Relaxed structures: In0.25Ga0.75As0.25Sb0.75/GaAs0.0625Sb0.9375 on GaSb(001)

Each layer is strained to the substrate's lattice, and an alloy is one quasirandom cell.

A superlattice of the two layers (As10Ga41In7Sb38), relaxed in r2SCAN:
96
Lattice="8.6394 0 0 0 8.6394 0 0 0 36.4548" pbc="T T T"
Ga 0.111 4.352 0.849
Ga 4.212 4.352 0.77
In 4.435 8.635 0.813
In 8.503 8.633 0.918
Sb 6.439 4.312 2.274
As 2.206 4.417 2.261
Sb 2.194 8.544 2.416
As 6.419 0.009 2.525
In 2.268 2.282 3.844
Ga 2.27 6.358 3.847
Ga 6.375 6.514 3.811
Ga 6.381 2.122 3.859
As 4.348 6.444 5.269
Sb 8.62 6.445 5.257
As 4.418 2.165 5.374
Sb 8.559 2.162 5.364
Ga 4.377 4.334 6.674
Ga 4.356 8.597 6.68
Ga 8.595 4.339 6.823
Ga 8.624 8.59 6.816
Sb 2.194 4.385 8.204
Sb 2.197 8.55 8.24
Sb 6.452 4.326 8.315
Sb 6.462 8.627 8.357
Ga 2.182 6.454 9.841
In 2.166 2.16 9.878
Ga 6.463 2.204 9.882
Ga 6.469 6.435 9.862
Sb 4.332 6.401 11.383
Sb 8.635 6.41 11.382
Sb 8.546 2.246 11.514
Sb 4.404 2.256 11.508
Ga 0.053 4.376 13.09
Ga 4.271 4.376 13.063
In 4.441 8.607 13.062
In 8.491 8.603 13.122
As 2.191 4.426 14.453
Sb 6.45 4.349 14.617
Sb 2.177 8.547 14.629
As 6.427 8.623 14.773
In 2.255 2.301 16.04
Ga 6.377 2.091 16.116
Ga 2.258 6.352 16.054
Ga 6.372 6.553 16.147
Sb 0.028 6.466 17.537
As 4.285 6.463 17.532
As 4.382 2.164 17.598
Sb 8.577 2.161 17.599
Ga 4.35 4.329 18.896
Ga 4.226 8.624 18.939
Ga 8.602 4.332 19.063
Ga 0.122 8.619 19.086
As 2.205 0 20.466
Sb 2.196 4.314 20.455
Sb 6.435 4.338 20.529
Sb 6.459 8.613 20.451
Ga 2.19 2.066 21.909
Ga 2.191 6.568 21.904
Ga 6.452 2.134 21.984
Ga 6.451 6.5 22.026
Sb 0.015 2.139 23.456
Sb 4.305 2.137 23.511
Sb 0.025 6.499 23.467
Sb 4.294 6.5 23.524
Ga 0.004 0.002 25.016
Ga 0.011 4.317 24.994
Ga 4.305 4.316 25.03
Ga 4.316 0.002 25.055
Sb 2.152 0.002 26.554
Sb 6.487 0 26.554
Sb 2.15 4.318 26.561
Sb 6.485 4.321 26.563
Ga 6.481 2.14 28.106
Ga 2.156 2.152 28.079
Ga 2.155 6.489 28.081
Ga 6.481 6.502 28.108
Sb 0.018 2.133 29.622
Sb 4.299 2.135 29.626
Sb 0.016 6.511 29.629
Sb 4.301 6.509 29.632
Ga 0.016 4.319 31.086
Ga 4.301 4.318 31.107
Ga 0.084 0.007 31.222
Ga 4.231 0.006 31.233
Sb 2.146 4.322 32.634
Sb 6.49 4.312 32.578
As 2.149 0.005 32.657
Sb 6.487 0.017 32.705
Ga 2.142 2.072 34.093
Ga 6.496 6.426 34.135
Ga 2.143 6.576 34.088
Ga 6.495 2.226 34.189
Sb 4.29 2.24 35.64
Sb 4.316 6.424 35.601
Sb 0.027 2.231 35.708
Sb 0.002 6.431 35.667
